Relaxed structures from a DFT study of interstitial H near the interface of ZrO2/SiO2 on Si(001)

They can include metastable forms and reference structures, such as a clean host or a free molecule. Learned potentials proposed many of the starting structures, and made any amorphous part.

A periodic cell (H5O130Si122Zr33, net moment 1 μB), relaxed in r2SCAN:
290
Lattice="10.8885 0 0 0 10.8885 0 1.0815 -0.3679 38.1182" pbc="T T T"
O 2.85 2.755 0.148
O 8.307 8.133 0.208
Si 4.029 3.882 0.287
Si 9.45 9.29 0.281
Si 1.589 1.756 0.423
Si 1.992 7.065 0.396
Si 4.092 9.404 0.428
Si 7.186 6.992 0.503
Si 7.507 1.817 0.58
Si 9.179 3.596 0.617
Si 2.82 0.075 1.621
Si 0.231 8.168 1.557
Si 8.478 0.041 1.733
Si 5.67 2.812 1.654
Si 3.024 5.481 1.734
Si 8.291 5.403 1.799
Si 5.624 8.217 1.755
Si 0.099 2.781 1.866
Si 4.263 1.418 2.973
Si 9.758 6.816 2.998
Si 1.522 9.555 3.009
Si 1.553 4.179 3.084
Si 4.336 6.824 3.141
Si 7.024 9.597 3.061
Si 9.781 1.314 3.213
Si 6.922 4.122 3.175
Si 5.622 0.074 4.375
Si 2.923 2.762 4.393
Si 0.181 5.509 4.431
Si 2.904 8.211 4.392
Si 8.393 8.187 4.385
Si 0.253 -0.033 4.514
Si 8.345 2.725 4.462
Si 5.64 5.487 4.549
Si 4.278 9.593 5.744
Si 1.606 1.393 5.809
Si 6.978 1.379 5.803
Si 4.254 4.098 5.823
Si 9.731 4.107 5.798
Si 7.055 6.847 5.825
Si 1.53 6.865 5.762
Si 9.728 9.513 5.816
Si 8.362 0.011 7.14
Si 2.845 5.475 7.096
Si 5.673 8.271 7.098
Si 2.949 0.033 7.178
Si 0.216 2.743 7.159
Si 5.632 2.739 7.166
Si 8.395 5.465 7.19
Si 11.089 8.174 7.182
Si 4.048 7.08 8.269
Si 9.732 1.359 8.51
Si 7.066 4.026 8.516
Si 1.569 4.123 8.529
Si 1.548 9.561 8.52
Si 7.033 9.557 8.537
Si 4.319 1.38 8.552
Si 9.753 6.814 8.564
H 4.939 6.096 9.219
Si 5.702 0.029 9.902
Si 11.053 -0.012 9.863
Si 8.383 2.683 9.896
Si 2.967 2.781 9.868
Si 11.102 5.444 9.918
Si 2.9 8.243 9.897
Si 8.376 8.175 9.904
Si 5.907 5.187 10.14
Si 1.579 1.371 11.113
Si 9.703 4.077 11.242
Si 1.6 6.809 11.25
Si 4.372 9.531 11.232
Si 7.043 1.347 11.332
Si 7.065 6.817 11.321
Si 9.716 9.527 11.306
Si 4.328 4.019 11.381
Si 2.992 0.079 12.446
Si 11.081 2.645 12.473
Si 2.987 5.503 12.639
Si 11.128 8.163 12.619
Si 8.342 -0.054 12.739
Si 8.394 5.451 12.662
Si 5.686 8.167 12.671
Si 5.702 2.677 12.753
Si 1.556 4.024 13.752
Si 1.69 9.597 13.784
Si 4.301 1.268 14.014
Si 9.799 1.313 13.968
Si 9.787 6.806 14.012
Si 7.04 4.105 14.091
Si 4.269 6.897 14.089
Si 7.014 9.462 14.199
Si 2.641 2.498 15.117
Si 10.988 5.164 15.14
Si 0.571 0.17 15.202
Si 8.759 2.957 15.247
Si 3.284 8.74 15.267
Si 5.106 10.351 15.311
Si 5.867 5.75 15.36
Si 8.259 7.834 15.508
O 1.572 1.381 15.66
O 9.885 4.066 15.734
O 7.078 6.75 15.81
H 0.903 5.764 16.227
O 3.061 3.324 16.453
O 8.205 2.184 16.578
O 11.205 10.226 16.597
H 5.385 -0.115 16.714
O 2.481 8.609 16.725
O 5.115 5.408 16.767
O 8.909 8.106 17
Si 1.287 9.341 17.572
O 6.492 3.564 17.935
Si 2.596 3.377 18.003
O 10.033 5.918 18.019
Si 7.874 2.729 18.067
O 1.075 3.979 18.126
Si 5.318 4.651 18.172
Si 9.783 7.507 18.24
O 11.223 8.243 18.28
O 2.672 1.893 18.612
O 9.236 3.484 18.563
O 3.835 4.2 18.683
Si 10.512 4.509 18.688
O 1.984 10.249 18.716
O 7.46 1.524 19.034
O 5.937 5.584 19.343
Si 2.07 0.743 19.557
O 8.997 7.74 19.667
O 0.568 1.241 19.94
O 6.643 10.107 20.032
Si 7.534 0.563 20.316
O 10.744 4.779 20.258
O 9.123 0.248 20.501
O 2.947 0.559 20.899
Si 6.38 5.207 20.858
Si 10.393 1.02 21.114
O 7.832 4.564 21.122
Si 9.199 8.011 21.261
Zr 5.967 8.825 21.364
O 5.301 4.155 21.496
O 6.358 6.672 21.57
O 10.39 8.964 21.594
O 7.078 1.224 21.71
O 3.266 5.75 21.743
O 10.033 2.413 21.929
Zr 9.73 4.472 21.869
O 4.118 8.233 21.961
O 9.334 6.613 22.128
O 7.858 8.605 22.076
O 2.869 3.136 22.206
O 1.529 7.649 22.249
Si 3.909 4.356 22.259
O 11.047 0.28 22.405
Si 3.008 7.167 22.462
O 5.329 10.322 22.641
Zr 3.172 1.018 22.819
O 11.307 4.814 23.208
Zr 0.674 9.215 23.192
Zr 7.586 6.645 23.396
O 2.565 9.95 23.366
Zr 6.589 0.863 23.613
O 4.9 1.97 23.678
O 1.62 1.802 23.82
O 3.868 4.579 23.917
O 6.471 5.02 23.923
Zr 10.436 1.534 24.043
O 8.865 4.875 24.002
O 8.419 2.003 24.081
O 3.337 7.189 24.131
O 5.882 7.629 24.12
Zr 1.86 3.823 24.228
Zr 4.425 9.203 24.222
Zr 10.428 6.02 24.826
O 11.461 7.832 24.777
O 10.635 10.602 24.837
O 8.727 7.464 24.865
O 6.246 10.147 24.962
Zr 7.527 3.627 25.137
Zr 5.03 5.939 25.087
O 3.727 0.311 25.171
O 10.99 3.09 25.334
O 6.595 1.679 25.643
O 1.384 5.466 25.564
Zr 4.544 2.212 25.831
O 2.716 3.026 25.993
O 5.598 4.018 26.051
Zr 2.136 7.306 26.134
O 3.724 8.748 26.138
O 6.702 6.277 26.439
O 3.76 6.018 26.639
O 8.593 9.772 26.62
O 9.78 6.001 26.707
Zr 6.795 -0.224 26.86
Zr 8.296 7.597 26.881
Zr 10.513 10.411 26.913
O 1.474 0.788 26.995
O 8.005 3.752 27.044
O 1.291 9.128 27.003
Zr 3.037 10.463 27.024
O 9.927 1.466 27.143
Zr 0.938 2.739 27.244
O 4.723 0.88 27.467
O 6.476 8.832 27.692
Zr 6.503 4.912 28.022
O 9.984 7.969 28.124
O 1.87 6.852 28.192
O 7.279 1.127 28.323
O 10.401 3.934 28.33
O 2.256 3.754 28.452
Zr 8.904 2.486 28.552
O 4.907 3.659 28.587
Zr 3.36 5.466 28.643
O 8.028 6.196 28.681
Zr 9.966 5.884 28.888
O 5.211 6.39 28.998
O 2.819 9.66 29.004
O 10.616 10.348 29.029
Zr 0.848 8.53 29.132
Zr 5.608 1.866 29.363
O 0.865 1.886 29.524
Zr 5.776 8.333 29.548
O 7.302 3.465 29.561
O 5.41 10.505 29.835
O 3.71 1.505 30.032
O 11.043 6.984 30.28
Zr 2.327 2.964 30.369
O 9.235 1.862 30.465
O 2.854 5.117 30.532
O 7.394 8.224 30.553
Zr 3.585 10.357 30.689
Zr 10.881 0.494 30.77
O 9.552 4.661 30.917
O 4.429 8.485 31.086
O 0.975 9.392 31.051
O 5.842 2.499 31.422
Zr 7.918 3.255 31.581
O 1.944 0.901 31.791
O 1.045 3.691 31.87
Si 7.7 8.425 32.128
O 3.515 3.398 32.237
Si 10.572 4.523 32.152
O 7.061 4.96 32.245
Zr 11.166 7.916 32.336
O 9.165 7.881 32.405
O 9.864 0.072 32.476
O 2.413 7.231 32.451
O 7.433 9.97 32.507
Si 4.831 2.608 32.697
Zr 2.519 5.195 32.659
O 7.809 1.72 32.833
O 11.219 5.847 32.8
O 3.179 9.86 32.896
O 6.504 7.603 32.951
Si 8.392 0.25 33.123
O 4.254 1.133 33.084
Si 2.736 0.504 33.177
O 4.729 5.952 33.17
Zr 4.071 7.986 33.179
O 9.752 3.626 33.269
Si 6.376 5.952 33.286
O 5.441 3.325 34.032
O 11.194 8.747 34.143
O 1.911 0.806 34.498
O 2.404 5.222 34.625
O 8.246 0.076 34.746
O 7.193 5.839 34.692
Si 9.975 3.462 34.925
O 3.395 7.628 35.031
O 11.499 2.906 35.267
O 8.782 2.526 35.45
O 9.244 7.488 35.435
O 3.478 2.562 35.514
O 9.634 4.932 35.494
Si 1.947 1.978 35.629
Si 5.106 2.816 35.561
Si 10.737 8.162 35.569
O 6.191 1.589 35.72
Si 8.479 6.077 35.667
Si 2.415 6.469 35.654
Si 7.803 1.26 35.754
O 11.8 7.003 35.945
O 5.428 3.83 36.8
O 10.787 9.251 36.804
O 1.858 1.286 37.094
O 2.847 5.896 37.113
O 7.842 6.021 37.161
O 8.152 0.797 37.254
H 5.822 9.602 37.333
H 10.749 3.65 37.407
O 4.09 7.9 38.073

A periodic cell (H5O130Si122Zr33, net moment 1 μB), relaxed in r2SCAN:
290
Lattice="10.8885 0 0 0 10.8885 0 1.0815 -0.3679 38.1182" pbc="T T T"
O 2.86 2.734 0.156
O 8.32 8.112 0.218
Si 4.041 3.858 0.297
Si 9.46 9.271 0.29
Si 1.597 1.737 0.429
Si 2.002 7.046 0.399
Si 4.101 9.386 0.435
Si 7.2 6.973 0.516
Si 7.515 1.799 0.585
Si 9.186 3.58 0.623
Si 2.826 0.054 1.629
Si 0.242 8.149 1.566
Si 8.484 0.021 1.737
Si 5.678 2.783 1.668
Si 3.037 5.463 1.736
Si 8.308 5.385 1.815
Si 5.632 8.197 1.763
Si 0.106 2.765 1.87
Si 4.273 1.382 2.991
Si 9.781 6.796 3.018
Si 1.531 9.534 3.019
Si 1.568 4.16 3.084
Si 4.343 6.806 3.15
Si 7.033 9.574 3.069
Si 9.787 1.295 3.212
Si 6.929 4.103 3.178
Si 5.628 0.032 4.401
Si 2.929 2.74 4.396
Si 2.914 8.194 4.408
Si 8.399 8.164 4.395
Si 8.355 2.706 4.459
Si 0.221 5.492 4.451
Si 0.256 10.836 4.517
Si 5.647 5.468 4.554
Si 1.61 1.37 5.811
Si 6.985 1.363 5.802
Si 4.248 4.087 5.823
Si 9.753 4.085 5.784
Si 7.056 6.829 5.836
Si 1.563 6.851 5.801
Si 4.288 9.548 5.784
Si 9.73 9.499 5.82
Si 8.356 -0.006 7.144
Si 2.951 0.016 7.183
Si 0.219 2.724 7.155
Si 5.625 2.721 7.155
Si 8.408 5.434 7.178
Si 2.896 5.473 7.155
Si 5.652 8.19 7.166
Si 11.087 8.159 7.191
Si 9.717 1.36 8.502
Si 7.027 4.04 8.506
Si 1.559 4.115 8.52
Si 4.248 6.839 8.513
Si 1.557 9.539 8.527
Si 7.022 9.54 8.537
Si 4.311 1.377 8.554
Si 9.739 6.803 8.569
H 6.726 6.124 8.675
Si 5.691 5.526 9.844
Si 5.693 0.025 9.9
Si 11.057 -0.009 9.862
Si 8.357 2.69 9.899
Si 2.962 2.793 9.865
Si 11.097 5.444 9.916
Si 2.924 8.196 9.893
Si 8.368 8.18 9.919
Si 1.567 1.39 11.107
Si 9.683 4.089 11.234
Si 4.349 9.538 11.232
Si 7.025 1.353 11.329
Si 4.335 4.107 11.299
Si 1.578 6.823 11.255
Si 6.999 6.84 11.295
Si 9.71 9.543 11.302
Si 2.967 0.092 12.438
Si 11.064 2.662 12.471
Si 2.976 5.524 12.631
Si 8.341 5.461 12.628
Si 11.108 8.177 12.62
Si 8.332 -0.037 12.739
Si 5.682 2.732 12.698
Si 5.676 8.196 12.685
Si 1.54 4.048 13.743
Si 1.671 9.612 13.784
Si 4.279 1.314 13.97
Si 9.787 1.331 13.968
Si 9.735 6.82 13.98
Si 7.014 4.12 14.081
Si 4.253 6.922 14.09
Si 7.002 9.493 14.207
Si 2.627 2.522 15.106
Si 10.948 5.189 15.114
Si 0.56 0.189 15.203
Si 8.736 2.971 15.239
Si 3.276 8.774 15.263
Si 5.09 10.407 15.291
Si 5.847 5.769 15.358
Si 8.238 7.851 15.506
O 1.568 1.397 15.651
O 9.858 4.086 15.721
O 7.058 6.768 15.812
H 0.854 5.812 16.196
O 3.058 3.337 16.446
O 8.189 2.197 16.572
O 11.197 10.25 16.602
H 5.356 -0.043 16.692
O 2.48 8.642 16.724
O 5.103 5.421 16.767
O 8.905 8.113 16.992
Si 1.28 9.361 17.573
O 6.487 3.58 17.932
Si 2.59 3.389 17.994
O 10.028 5.929 18.02
Si 7.867 2.741 18.063
O 1.07 3.994 18.112
Si 5.311 4.664 18.171
Si 9.779 7.518 18.235
O 11.219 8.255 18.27
O 2.664 1.904 18.604
O 9.233 3.492 18.554
O 3.828 4.209 18.681
Si 10.508 4.518 18.682
O 1.972 10.262 18.724
O 7.452 1.54 19.036
O 5.929 5.595 19.344
Si 2.067 0.759 19.558
O 8.994 7.754 19.664
O 0.568 1.262 19.947
O 6.643 10.117 20.031
Si 7.532 0.574 20.314
O 10.744 4.779 20.253
O 9.123 0.26 20.495
O 2.95 0.575 20.896
Si 6.38 5.216 20.856
Si 10.39 1.031 21.115
O 7.833 4.572 21.115
Si 9.198 8.019 21.258
Zr 5.969 8.834 21.363
O 5.304 4.163 21.496
O 6.36 6.681 21.569
O 10.392 8.97 21.593
O 7.08 1.231 21.712
O 3.268 5.758 21.742
O 10.029 2.421 21.933
Zr 9.731 4.481 21.866
O 4.121 8.241 21.963
O 9.333 6.62 22.124
O 7.859 8.615 22.075
O 2.871 3.144 22.207
O 1.532 7.656 22.248
Si 3.912 4.364 22.259
O 11.041 0.286 22.405
Si 3.01 7.174 22.463
O 5.329 10.329 22.642
Zr 3.176 1.025 22.818
O 11.309 4.82 23.206
Zr 0.675 9.222 23.191
Zr 7.587 6.651 23.395
O 2.566 9.958 23.364
Zr 6.59 0.868 23.615
O 4.902 1.975 23.682
O 1.622 1.806 23.817
O 3.87 4.587 23.916
O 6.474 5.026 23.923
Zr 10.437 1.539 24.044
O 8.866 4.881 24
O 8.42 2.008 24.085
O 3.339 7.196 24.131
O 5.884 7.634 24.122
Zr 1.863 3.827 24.226
Zr 4.427 9.208 24.223
Zr 10.43 6.024 24.825
O 11.463 7.837 24.777
O 10.639 10.607 24.838
O 8.729 7.467 24.866
O 6.25 10.15 24.961
Zr 7.529 3.631 25.138
Zr 5.033 5.944 25.088
O 3.731 0.312 25.174
O 10.993 3.094 25.334
O 6.598 1.682 25.645
O 1.386 5.47 25.563
Zr 4.547 2.213 25.835
O 2.719 3.029 25.991
O 5.6 4.021 26.051
Zr 2.139 7.309 26.134
O 3.727 8.75 26.139
O 6.707 6.277 26.441
O 3.762 6.02 26.639
O 8.598 9.773 26.622
O 9.783 6.002 26.707
Zr 6.799 -0.224 26.861
Zr 8.3 7.597 26.882
Zr 10.518 10.414 26.913
O 1.48 0.79 26.997
O 8.008 3.752 27.046
O 1.294 9.129 27.006
Zr 3.041 10.463 27.028
O 9.932 1.467 27.143
Zr 0.942 2.741 27.243
O 4.728 0.878 27.47
O 6.482 8.831 27.694
Zr 6.506 4.911 28.023
O 9.986 7.967 28.128
O 1.872 6.852 28.192
O 7.284 1.126 28.324
O 10.405 3.934 28.332
O 2.261 3.753 28.452
Zr 8.908 2.486 28.555
O 4.912 3.655 28.586
Zr 3.361 5.466 28.643
O 8.031 6.194 28.683
Zr 9.97 5.884 28.89
O 5.214 6.388 28.998
O 2.823 9.659 29.008
O 10.622 10.347 29.03
Zr 0.85 8.529 29.134
Zr 5.614 1.864 29.365
O 0.87 1.885 29.527
O 7.307 3.463 29.565
Zr 5.782 8.33 29.55
O 5.416 10.501 29.838
O 3.716 1.502 30.034
O 11.047 6.982 30.282
Zr 2.334 2.962 30.37
O 9.24 1.859 30.466
O 2.861 5.113 30.533
O 7.398 8.215 30.558
Zr 3.592 10.354 30.692
Zr 10.887 0.491 30.772
O 9.557 4.656 30.921
O 4.436 8.481 31.089
O 0.978 9.389 31.053
O 5.848 2.495 31.426
Zr 7.924 3.25 31.585
O 1.95 0.896 31.793
O 1.052 3.687 31.871
Si 7.705 8.419 32.132
O 3.522 3.394 32.239
Si 10.579 4.517 32.155
O 7.07 4.954 32.256
Zr 11.171 7.911 32.34
O 9.171 7.876 32.409
O 9.871 0.067 32.477
O 2.419 7.227 32.453
O 7.439 9.965 32.508
Si 4.837 2.603 32.701
Zr 2.526 5.191 32.66
O 7.816 1.714 32.836
O 11.226 5.842 32.802
O 3.184 9.854 32.898
O 6.512 7.598 32.958
Si 8.399 0.244 33.124
O 4.259 1.127 33.085
Si 2.741 0.499 33.179
O 4.736 5.947 33.174
Zr 4.077 7.98 33.183
O 9.762 3.617 33.273
Si 6.383 5.947 33.294
O 5.446 3.318 34.038
O 11.198 8.737 34.15
O 1.917 0.799 34.501
O 2.411 5.212 34.626
O 8.256 0.066 34.747
O 7.197 5.833 34.703
Si 9.983 3.451 34.929
O 3.401 7.62 35.035
O 11.508 2.897 35.274
O 9.249 7.477 35.445
O 8.791 2.515 35.453
O 3.486 2.551 35.522
O 9.641 4.922 35.497
Si 1.955 1.967 35.636
Si 5.114 2.803 35.566
Si 10.743 8.15 35.576
O 6.199 1.575 35.719
Si 8.486 6.065 35.676
Si 2.422 6.458 35.656
Si 7.812 1.248 35.757
O 11.807 6.991 35.949
O 5.441 3.81 36.811
O 10.796 9.235 36.813
O 1.867 1.271 37.098
O 2.854 5.881 37.114
O 7.856 6.001 37.173
O 8.159 0.785 37.256
H 5.831 9.587 37.342
H 10.754 3.635 37.413
O 4.1 7.881 38.077

A periodic cell (H5O130Si122Zr33, charge -1), relaxed in r2SCAN:
290
Lattice="10.8885 0 0 0 10.8885 0 1.0815 -0.3679 38.1182" pbc="T T T"
O 2.85 2.755 0.131
O 8.309 8.13 0.192
Si 4.028 3.882 0.295
Si 9.449 9.29 0.291
Si 1.592 1.758 0.431
Si 1.993 7.068 0.41
Si 4.091 9.403 0.442
Si 7.187 6.995 0.511
Si 7.505 1.818 0.595
Si 9.177 3.596 0.63
Si 2.82 0.078 1.633
Si 0.229 8.17 1.569
Si 8.476 0.039 1.742
Si 5.667 2.816 1.665
Si 3.023 5.481 1.743
Si 8.288 5.405 1.807
Si 5.626 8.218 1.766
Si 0.101 2.781 1.873
Si 4.26 1.425 2.986
Si 9.751 6.819 3.009
Si 1.52 9.558 3.02
Si 1.552 4.18 3.096
Si 7.024 9.598 3.073
Si 9.781 1.315 3.222
Si 6.919 4.126 3.187
Si 4.335 6.826 3.151
Si 5.619 0.074 4.382
Si 2.921 2.766 4.405
Si 0.18 5.512 4.439
Si 2.903 8.213 4.396
Si 8.391 8.189 4.396
Si 0.252 -0.031 4.526
Si 8.344 2.727 4.467
Si 5.638 5.489 4.563
Si 1.609 1.393 5.823
Si 6.981 1.378 5.809
Si 4.254 4.095 5.838
Si 9.732 4.104 5.805
Si 7.058 6.849 5.839
Si 1.537 6.863 5.769
Si 9.73 9.511 5.828
Si 4.279 9.586 5.752
Si 8.362 0.01 7.143
Si 2.845 5.478 7.1
Si 5.67 8.273 7.101
Si 2.952 0.026 7.183
Si 0.218 2.743 7.164
Si 5.637 2.737 7.167
Si 8.396 5.462 7.191
Si 0.208 8.171 7.187
Si 4.029 7.101 8.263
Si 9.73 1.361 8.515
Si 7.069 4.023 8.515
Si 1.572 4.122 8.532
Si 1.556 9.554 8.525
Si 7.035 9.554 8.538
Si 4.321 1.38 8.553
Si 9.751 6.814 8.565
H 4.941 6.1 9.206
Si 5.702 0.025 9.902
Si 11.052 -0.014 9.855
Si 8.38 2.687 9.893
Si 2.968 2.781 9.862
Si 11.104 5.444 9.917
Si 2.902 8.243 9.901
Si 8.374 8.175 9.899
Si 5.908 5.183 10.124
Si 1.581 1.37 11.104
Si 9.703 4.075 11.238
Si 4.373 9.526 11.234
Si 7.046 1.349 11.328
Si 1.603 6.809 11.251
Si 7.066 6.81 11.311
Si 9.713 9.526 11.3
Si 4.334 4.016 11.373
Si 2.992 0.079 12.435
Si 11.085 2.642 12.46
Si 2.99 5.498 12.627
Si 8.391 5.45 12.648
Si 11.125 8.163 12.611
Si 8.344 -0.057 12.73
Si 5.702 2.682 12.74
Si 5.69 8.161 12.66
Si 1.559 4.019 13.741
Si 1.692 9.594 13.774
Si 4.304 1.27 14
Si 9.803 1.313 13.958
Si 9.785 6.802 14.001
Si 7.043 4.104 14.079
Si 4.271 6.894 14.077
Si 7.017 9.457 14.187
Si 2.643 2.493 15.103
Si 10.99 5.161 15.124
Si 0.575 0.17 15.19
Si 8.763 2.96 15.231
Si 5.872 5.748 15.346
Si 3.287 8.736 15.254
Si 5.105 10.344 15.293
Si 8.258 7.83 15.494
O 1.577 1.378 15.661
O 9.887 4.066 15.734
O 7.078 6.748 15.815
H 0.901 5.757 16.218
O 3.067 3.316 16.448
O 8.205 2.191 16.569
O 11.207 10.23 16.594
H 5.382 -0.121 16.698
O 2.483 8.607 16.721
O 5.125 5.398 16.76
O 8.909 8.102 16.994
Si 1.29 9.341 17.56
Si 2.6 3.373 17.991
O 6.494 3.555 17.958
O 10.037 5.918 18.025
Si 7.88 2.725 18.056
O 1.08 3.975 18.128
Si 5.32 4.648 18.164
Si 9.786 7.508 18.229
O 11.224 8.247 18.278
O 2.676 1.892 18.614
O 9.239 3.48 18.564
O 3.836 4.198 18.679
Si 10.516 4.505 18.68
O 1.983 10.245 18.715
O 7.48 1.512 19.024
O 5.931 5.583 19.343
Si 2.072 0.739 19.551
O 9.001 7.74 19.665
O 0.57 1.24 19.941
O 6.649 10.102 20.029
Si 7.541 0.558 20.308
O 10.745 4.77 20.255
O 9.128 0.239 20.511
O 2.946 0.558 20.899
Si 6.377 5.201 20.853
Si 10.398 1.015 21.113
O 7.83 4.561 21.124
Si 9.199 8.005 21.256
Zr 5.967 8.817 21.354
O 5.3 4.149 21.497
O 6.353 6.664 21.572
O 10.386 8.959 21.605
O 7.08 1.224 21.7
O 3.266 5.745 21.749
O 10.035 2.407 21.931
Zr 9.732 4.469 21.862
O 4.118 8.229 21.962
O 9.334 6.607 22.127
O 7.856 8.595 22.072
O 2.865 3.134 22.208
Si 3.909 4.351 22.262
O 1.529 7.645 22.251
O 11.054 0.278 22.405
Si 3.008 7.164 22.465
O 5.342 10.309 22.633
Zr 3.17 1.016 22.817
O 11.305 4.811 23.208
Zr 0.675 9.213 23.193
Zr 7.583 6.637 23.392
O 2.567 9.946 23.364
Zr 6.593 0.859 23.604
O 4.907 1.965 23.664
O 1.618 1.8 23.824
O 3.87 4.57 23.921
O 6.468 5.014 23.927
Zr 10.436 1.533 24.041
O 8.862 4.873 24.005
O 8.419 2 24.079
O 3.337 7.185 24.133
O 5.882 7.622 24.123
Zr 1.858 3.82 24.229
Zr 4.428 9.201 24.22
Zr 10.426 6.019 24.823
O 11.458 7.832 24.779
O 10.635 10.601 24.838
O 8.723 7.462 24.862
O 6.245 10.145 24.96
Zr 7.524 3.622 25.137
Zr 5.029 5.937 25.091
O 3.727 0.311 25.164
O 10.987 3.089 25.335
O 6.593 1.679 25.637
O 1.381 5.467 25.564
Zr 4.536 2.208 25.813
O 2.708 3.029 25.999
O 5.596 4.019 26.062
Zr 2.134 7.307 26.137
O 3.724 8.747 26.138
O 6.699 6.281 26.442
O 3.757 6.019 26.642
O 8.589 9.775 26.62
O 9.779 6.004 26.706
Zr 6.784 -0.22 26.859
Zr 8.294 7.601 26.878
Zr 10.509 10.411 26.915
O 1.472 0.789 26.998
O 8.005 3.754 27.044
O 1.29 9.13 27.004
Zr 3.039 10.467 27.021
O 9.925 1.466 27.145
Zr 0.938 2.74 27.245
O 4.731 0.881 27.465
O 6.475 8.835 27.694
Zr 6.501 4.914 28.023
O 9.983 7.975 28.121
O 1.867 6.854 28.193
O 7.28 1.13 28.322
O 10.399 3.938 28.33
O 2.251 3.76 28.455
Zr 8.902 2.488 28.552
O 4.901 3.678 28.606
Zr 3.362 5.468 28.648
O 8.028 6.199 28.681
Zr 9.967 5.888 28.886
O 5.211 6.398 29
O 2.818 9.663 29.005
O 10.615 10.351 29.032
Zr 0.847 8.533 29.133
Zr 5.605 1.87 29.357
O 0.864 1.89 29.527
Zr 5.775 8.339 29.55
O 7.301 3.468 29.561
O 5.41 10.511 29.838
O 3.707 1.508 30.026
O 11.04 6.988 30.279
Zr 2.327 2.969 30.371
O 9.235 1.865 30.465
O 2.849 5.123 30.535
O 7.394 8.23 30.555
Zr 3.583 10.362 30.689
Zr 10.88 0.497 30.772
O 9.552 4.663 30.918
O 4.427 8.49 31.087
O 0.974 9.395 31.053
O 5.841 2.502 31.421
Zr 7.916 3.258 31.583
O 1.944 0.904 31.79
O 1.044 3.691 31.873
Si 7.701 8.428 32.13
O 3.516 3.402 32.236
Si 10.571 4.524 32.154
O 7.06 4.964 32.244
Zr 11.167 7.919 32.342
O 9.166 7.882 32.402
O 9.864 0.077 32.478
O 2.412 7.234 32.453
O 7.435 9.972 32.511
Si 4.832 2.611 32.698
Zr 2.519 5.197 32.666
O 7.807 1.721 32.829
O 11.22 5.849 32.799
O 3.176 9.863 32.896
O 6.505 7.606 32.951
Si 8.392 0.254 33.128
O 4.253 1.134 33.077
Si 2.735 0.508 33.178
O 4.729 5.956 33.17
Zr 4.069 7.989 33.184
O 9.749 3.63 33.271
Si 6.376 5.954 33.288
O 5.44 3.327 34.032
O 11.188 8.753 34.144
O 1.909 0.81 34.497
O 2.408 5.228 34.628
O 8.245 0.082 34.749
O 7.194 5.841 34.692
Si 9.974 3.465 34.93
O 3.394 7.633 35.031
O 11.5 2.909 35.263
O 8.778 2.529 35.446
O 9.242 7.491 35.428
O 3.476 2.566 35.504
O 9.633 4.937 35.493
Si 1.947 1.979 35.635
Si 5.104 2.82 35.566
Si 10.733 8.168 35.575
O 6.189 1.591 35.715
Si 8.477 6.081 35.674
Si 2.415 6.474 35.662
Si 7.802 1.264 35.764
O 11.797 7.005 35.934
O 5.428 3.834 36.8
O 10.789 9.252 36.807
O 1.861 1.286 37.094
O 2.843 5.904 37.118
O 7.839 6.026 37.163
O 8.151 0.805 37.259
H 5.819 9.601 37.343
H 10.736 3.642 37.412
O 4.09 7.901 38.073
